Relaxed structures from a DFT study of these cases:
- F in place of one Ru atom in the top plane of the Al/Ru-terminated RuAl(110) surface
- F in place of one Ru atom 2.1 Å below the Al/Ru-terminated RuAl(110) surface
- F in place of one Ru atom 4.2 Å below the Al/Ru-terminated RuAl(110) surface

They can include metastable forms, forms that only their symmetry keeps from distorting, and reference structures, such as a clean host or a free molecule. Many lattices were held, and may come from another functional. Learned potentials proposed many of the starting structures, and made any amorphous part.

A slab (36 Al, 1 F and 35 Ru atoms), relaxed in rev-vdW-DF2 with the first 24 atoms held:
72
Lattice="8.9748 0 0 -2.9916 8.4615 0 0 0 24.1" pbc="T T F"
Ru 4.487 0 5.5
Al 1.994 0.705 5.5
Ru -0.499 1.41 5.5
Al 5.983 2.115 5.5
Ru 3.49 2.821 5.5
Al 0.997 3.526 5.5
Ru -1.496 4.231 5.5
Al 4.986 4.936 5.5
Ru 2.493 5.641 5.5
Al 0 6.346 5.5
Ru -2.493 7.051 5.5
Al 3.989 7.756 5.5
Al 0 0 7.615
Ru 6.482 0.705 7.615
Al 3.989 1.41 7.615
Ru 1.496 2.115 7.615
Al -0.997 2.821 7.615
Ru 5.485 3.526 7.615
Al 2.992 4.231 7.615
Ru 0.499 4.936 7.615
Al -1.994 5.641 7.615
Ru 4.487 6.346 7.615
Al 1.994 7.051 7.615
Ru -0.499 7.756 7.615
Al 1.994 0.705 9.712
Ru -0.497 1.416 9.719
Al 5.98 2.118 9.708
Ru 3.49 2.821 9.727
Al 0.998 3.535 9.715
Ru 7.479 4.227 9.718
Al 4.986 4.933 9.709
Ru 2.493 5.644 9.723
Al 0 6.336 9.717
Ru -2.493 7.049 9.72
Al 3.99 7.756 9.705
Ru 1.493 8.458 9.729
Al 0 0.001 11.822
Ru 6.477 0.707 11.808
Ru 1.493 2.126 11.828
Al -1 2.827 11.834
Ru 5.474 3.524 11.821
Al -1.987 5.628 11.83
Ru 4.495 6.347 11.808
Al 2 7.038 11.849
Ru -0.491 7.75 11.827
Al 3.981 1.425 11.853
Al 2.989 4.233 11.856
Ru 0.504 4.934 11.863
Al 1.992 0.714 13.897
Ru -0.498 1.407 13.911
Al 5.97 2.102 13.912
Al 4.99 4.941 13.916
Ru -2.478 7.043 13.902
Al 3.992 7.765 13.897
Ru 1.491 8.458 13.923
Ru 3.458 2.841 13.993
Al 0.995 3.515 13.977
Ru -1.487 4.225 13.97
Ru 2.491 5.636 14.003
Al 0.005 6.337 13.962
Ru 6.49 0.689 16.018
Al 4.063 1.439 16.035
Al 7.978 2.755 16.013
Ru 5.566 3.545 16.002
Al -2.013 5.7 16.024
Ru 4.467 6.382 15.999
Al 1.966 7.098 16.035
Ru -0.525 7.829 15.985
Al 5.944 8.435 16.009
Ru 1.449 1.994 16.064
Al 3.119 4.268 16.116
F 1.992 3.764 17.377

A slab (36 Al, 1 F and 35 Ru atoms), relaxed in rev-vdW-DF2 with the first 24 atoms held:
72
Lattice="8.9748 0 0 -2.9916 8.4615 0 0 0 24.1" pbc="T T F"
Ru 4.487 0 5.5
Al 1.994 0.705 5.5
Ru -0.499 1.41 5.5
Al 5.983 2.115 5.5
Ru 3.49 2.821 5.5
Al 0.997 3.526 5.5
Ru -1.496 4.231 5.5
Al 4.986 4.936 5.5
Ru 2.493 5.641 5.5
Al 0 6.346 5.5
Ru -2.493 7.051 5.5
Al 3.989 7.756 5.5
Al 0 0 7.615
Ru 6.482 0.705 7.615
Al 3.989 1.41 7.615
Ru 1.496 2.115 7.615
Al -0.997 2.821 7.615
Ru 5.485 3.526 7.615
Al 2.992 4.231 7.615
Ru 0.499 4.936 7.615
Al -1.994 5.641 7.615
Ru 4.487 6.346 7.615
Al 1.994 7.051 7.615
Ru -0.499 7.756 7.615
Al 1.996 0.706 9.712
Ru -0.495 1.408 9.726
Al 5.985 2.11 9.704
Ru 3.491 2.823 9.725
Al 0.995 3.533 9.716
Ru 7.477 4.225 9.724
Al 4.986 4.943 9.705
Ru 2.491 5.641 9.721
Al -0.003 6.336 9.717
Ru -2.495 7.058 9.728
Al 3.987 7.755 9.704
Ru 1.493 8.456 9.724
Ru 6.485 0.696 11.816
Al 3.991 1.407 11.834
Ru 1.497 2.126 11.83
Al 7.978 2.811 11.84
Ru 5.473 3.523 11.797
Al 2.985 4.244 11.844
Al -1.994 5.645 11.833
Ru 4.494 6.359 11.814
Al 1.992 7.04 11.838
Ru -0.496 7.751 11.826
Al 0.002 0.006 11.865
Ru 0.492 4.929 11.866
Al 1.995 0.7 13.889
Al 5.976 2.094 13.89
Ru 3.488 2.823 13.926
Al 4.978 4.945 13.886
Al 4.012 7.775 13.947
Ru 1.497 8.443 13.928
Ru -0.492 1.437 13.969
Al 0.997 3.537 13.968
Ru 7.457 4.221 13.962
Ru 2.494 5.657 13.981
Al 0 6.331 13.961
Ru -2.476 7.036 13.952
Ru 6.525 0.804 16.031
Al 4.032 1.412 16.023
Ru 1.523 2.024 15.993
Ru 5.445 3.526 15.951
Al 2.944 4.177 16.019
Ru 4.492 6.265 16.018
Al 2.058 7.147 16.044
Ru -0.499 7.818 15.99
Al -0.905 2.919 16.101
Al -1.913 5.648 16.078
Al 5.934 8.401 16.075
F -1.11 4.405 17.284

A slab (36 Al, 1 F and 35 Ru atoms), relaxed in rev-vdW-DF2 with the first 24 atoms held:
72
Lattice="8.9748 0 0 -2.9916 8.4615 0 0 0 24.1" pbc="T T F"
Ru 4.487 0 5.5
Al 1.994 0.705 5.5
Ru -0.499 1.41 5.5
Al 5.983 2.115 5.5
Ru 3.49 2.821 5.5
Al 0.997 3.526 5.5
Ru -1.496 4.231 5.5
Al 4.986 4.936 5.5
Ru 2.493 5.641 5.5
Al 0 6.346 5.5
Ru -2.493 7.051 5.5
Al 3.989 7.756 5.5
Al 0 0 7.615
Ru 6.482 0.705 7.615
Al 3.989 1.41 7.615
Ru 1.496 2.115 7.615
Al -0.997 2.821 7.615
Ru 5.485 3.526 7.615
Al 2.992 4.231 7.615
Ru 0.499 4.936 7.615
Al -1.994 5.641 7.615
Ru 4.487 6.346 7.615
Al 1.994 7.051 7.615
Ru -0.499 7.756 7.615
Ru 4.479 0.018 9.707
Al 1.982 0.697 9.727
Ru -0.498 1.41 9.727
Al 5.996 2.123 9.727
Ru 3.498 2.802 9.707
Al 1.013 3.507 9.694
Ru -1.481 4.231 9.742
Al 4.994 4.912 9.694
Ru 2.493 5.641 9.747
Al -0.008 6.37 9.694
Ru 6.467 7.051 9.742
Al 3.973 7.775 9.694
Al 3.989 1.41 11.825
Al 3.012 4.184 11.809
Ru 0.435 4.909 11.77
Ru 4.552 6.373 11.769
Al 1.975 7.098 11.808
Al 0.025 0.025 11.853
Ru 6.481 0.675 11.855
Ru 1.497 2.145 11.856
Al 7.954 2.795 11.854
Ru 5.466 3.545 11.856
Al -1.994 5.641 11.863
Ru -0.48 7.737 11.856
F 2.493 5.64 13.078
Ru 4.478 0.025 13.952
Al 1.974 0.692 13.957
Ru -0.498 1.41 13.967
Al 6.005 2.128 13.956
Ru 3.502 2.794 13.952
Al 0.997 3.506 13.955
Ru -1.454 4.233 13.965
Al 5.022 4.919 13.962
Al -0.035 6.362 13.962
Ru 6.441 7.049 13.964
Al 3.99 7.776 13.955
Ru 6.473 0.661 16.041
Ru 1.506 2.159 16.041
Ru 5.453 3.538 16.047
Al 2.979 4.308 15.954
Ru 0.47 4.907 16.038
Ru 4.518 6.374 16.038
Al 2.009 6.973 15.953
Ru -0.465 7.742 16.047
Al 0.044 0.031 16.093
Al 3.989 1.41 16.116
Al 7.935 2.789 16.093
Al -1.994 5.64 16.081

A slab (36 Al, 1 F and 35 Ru atoms), relaxed in rev-vdW-DF2 with the first 24 atoms held:
72
Lattice="8.9748 0 0 -2.9916 8.4615 0 0 0 24.1" pbc="T T F"
Ru 4.487 0 5.5
Al 1.994 0.705 5.5
Ru -0.499 1.41 5.5
Al 5.983 2.115 5.5
Ru 3.49 2.821 5.5
Al 0.997 3.526 5.5
Ru -1.496 4.231 5.5
Al 4.986 4.936 5.5
Ru 2.493 5.641 5.5
Al 0 6.346 5.5
Ru -2.493 7.051 5.5
Al 3.989 7.756 5.5
Al 0 0 7.615
Ru 6.482 0.705 7.615
Al 3.989 1.41 7.615
Ru 1.496 2.115 7.615
Al -0.997 2.821 7.615
Ru 5.485 3.526 7.615
Al 2.992 4.231 7.615
Ru 0.499 4.936 7.615
Al -1.994 5.641 7.615
Ru 4.487 6.346 7.615
Al 1.994 7.051 7.615
Ru -0.499 7.756 7.615
Ru 4.479 0.015 9.708
Al 1.982 0.698 9.726
Ru 8.474 1.412 9.725
Al 5.991 2.12 9.726
Ru 3.493 2.805 9.71
Al 1.008 3.514 9.703
Ru -1.49 4.229 9.724
Al 4.99 4.914 9.697
Al -0.006 6.361 9.702
Ru 6.471 7.051 9.732
Al 3.972 7.773 9.697
Ru 2.495 5.64 9.751
Al 3.984 1.423 11.813
Ru 1.494 2.131 11.85
Al 7.964 2.805 11.848
Ru 5.478 3.536 11.847
Al 3.005 4.206 11.81
Ru 0.477 4.923 11.807
Ru 4.536 6.361 11.781
Al 1.98 7.069 11.79
Al 0.019 0.025 11.853
Ru 6.476 0.677 11.862
Al -1.987 5.636 11.857
Ru -0.476 7.741 11.861
F 2.418 6.481 13.715
Ru 4.448 0.114 13.95
Ru 3.495 2.81 13.943
Al 1.008 3.563 13.939
Al 1.964 0.703 13.954
Ru -0.492 1.425 13.964
Al 6.007 2.143 13.953
Ru -1.469 4.235 13.96
Al 5.001 4.936 13.952
Al -0.06 6.349 13.967
Ru 6.431 7.047 13.962
Al 4.005 7.761 13.967
Ru 6.449 0.655 16.031
Ru 1.494 2.18 16.024
Ru 5.447 3.554 16.037
Al 2.978 4.319 16.004
Ru -0.451 7.754 16.04
Al 0.038 0.042 16.093
Al 3.974 1.44 16.13
Al 7.927 2.802 16.089
Ru 0.465 4.917 16.064
Al -1.985 5.65 16.092
Ru 4.545 6.378 16.089
Al 1.993 7.014 16.16

A slab (36 Al, 1 F and 35 Ru atoms), relaxed in rev-vdW-DF2 with the first 24 atoms held:
72
Lattice="8.9748 0 0 -2.9916 8.4615 0 0 0 24.1" pbc="T T F"
Ru 4.487 0 5.5
Al 1.994 0.705 5.5
Ru -0.499 1.41 5.5
Al 5.983 2.115 5.5
Ru 3.49 2.821 5.5
Al 0.997 3.526 5.5
Ru -1.496 4.231 5.5
Al 4.986 4.936 5.5
Ru 2.493 5.641 5.5
Al 0 6.346 5.5
Ru -2.493 7.051 5.5
Al 3.989 7.756 5.5
Al 0 0 7.615
Ru 6.482 0.705 7.615
Al 3.989 1.41 7.615
Ru 1.496 2.115 7.615
Al -0.997 2.821 7.615
Ru 5.485 3.526 7.615
Al 2.992 4.231 7.615
Ru 0.499 4.936 7.615
Al -1.994 5.641 7.615
Ru 4.487 6.346 7.615
Al 1.994 7.051 7.615
Ru -0.499 7.756 7.615
Al 1.994 0.705 9.728
Ru -0.446 1.433 9.679
Al 5.967 2.155 9.685
Ru 3.511 2.804 9.74
Al 1.024 3.547 9.72
Ru 7.479 4.201 9.745
Al 4.986 4.936 9.688
Ru 2.493 5.672 9.745
Al -0.027 6.325 9.72
Ru 6.461 7.068 9.741
Al 4.004 7.717 9.685
Ru 1.443 8.439 9.679
F 6.483 0.706 10.952
Ru 1.453 2.115 11.846
Ru 5.466 3.564 11.847
Ru 4.506 6.309 11.847
Ru -0.456 7.759 11.846
Al 3.933 1.441 11.868
Al -0.996 2.859 11.875
Al 2.961 4.216 11.856
Ru 0.498 4.937 11.853
Al -1.964 5.657 11.856
Al 1.993 7.014 11.874
Al -2.935 8.433 11.868
Al 5.98 2.124 13.914
Al 3.991 7.75 13.914
Ru 4.493 0.006 13.952
Al 1.994 0.706 13.953
Ru 8.47 1.407 13.952
Ru 3.497 2.82 13.96
Al 1.001 3.53 13.959
Ru 7.475 4.227 13.961
Al 4.986 4.937 13.982
Ru 2.496 5.647 13.96
Al -0.004 6.345 13.96
Ru 6.474 7.055 13.961
Ru 6.481 0.707 15.994
Al 0.005 0.004 16.078
Al 3.982 1.41 16.078
Ru 1.509 2.121 16.058
Al -0.99 2.821 16.072
Ru 5.489 3.518 16.053
Al 2.992 4.23 16.075
Ru 0.498 4.937 16.057
Al -1.997 5.645 16.076
Ru 4.481 6.357 16.053
Al 1.986 7.054 16.072
Ru -0.514 7.754 16.058

A slab (36 Al, 1 F and 35 Ru atoms), relaxed in rev-vdW-DF2 with the first 24 atoms held:
72
Lattice="8.9748 0 0 -2.9916 8.4615 0 0 0 24.1" pbc="T T F"
Ru 4.487 0 5.5
Al 1.994 0.705 5.5
Ru -0.499 1.41 5.5
Al 5.983 2.115 5.5
Ru 3.49 2.821 5.5
Al 0.997 3.526 5.5
Ru -1.496 4.231 5.5
Al 4.986 4.936 5.5
Ru 2.493 5.641 5.5
Al 0 6.346 5.5
Ru -2.493 7.051 5.5
Al 3.989 7.756 5.5
Al 0 0 7.615
Ru 6.482 0.705 7.615
Al 3.989 1.41 7.615
Ru 1.496 2.115 7.615
Al -0.997 2.821 7.615
Ru 5.485 3.526 7.615
Al 2.992 4.231 7.615
Ru 0.499 4.936 7.615
Al -1.994 5.641 7.615
Ru 4.487 6.346 7.615
Al 1.994 7.051 7.615
Ru -0.499 7.756 7.615
Al 2.002 0.703 9.725
Ru -0.451 1.428 9.686
Al 5.969 2.129 9.66
Ru 3.514 2.809 9.744
Al 1.021 3.55 9.721
Ru 7.478 4.218 9.741
Al 4.983 4.94 9.684
Ru 2.494 5.657 9.737
Al -0.01 6.338 9.715
Ru 6.471 7.058 9.735
Al 3.999 7.728 9.678
Ru 1.486 8.451 9.721
F 6.583 1.517 11.464
Ru 1.446 2.114 11.842
Ru 5.451 3.618 11.849
Ru 4.505 6.33 11.845
Ru -0.457 7.754 11.843
Al 3.913 1.434 11.86
Al -0.964 2.876 11.873
Al 2.96 4.227 11.858
Ru 0.51 4.959 11.851
Al -1.959 5.669 11.861
Al 2.019 7.058 11.863
Al -2.929 8.434 11.866
Al 2.003 0.701 13.948
Al 3.996 7.757 13.941
Ru 4.509 0.025 13.954
Ru -0.494 1.411 13.985
Al 5.965 2.163 14.031
Ru 3.499 2.818 13.957
Al 1.006 3.541 13.954
Ru 7.476 4.22 13.957
Al 4.985 4.943 13.993
Ru 2.5 5.659 13.958
Al 0.003 6.355 13.962
Ru 6.477 7.057 13.969
Ru 6.487 0.696 16.044
Ru 1.501 2.121 16.047
Al 3.986 1.422 16.095
Al 7.972 2.828 16.099
Ru 5.481 3.552 16.105
Al 2.986 4.231 16.071
Ru 0.499 4.935 16.058
Al -1.986 5.654 16.082
Ru 4.483 6.357 16.062
Al 1.985 7.053 16.074
Ru -0.504 7.758 16.06
Al -2.979 8.459 16.099
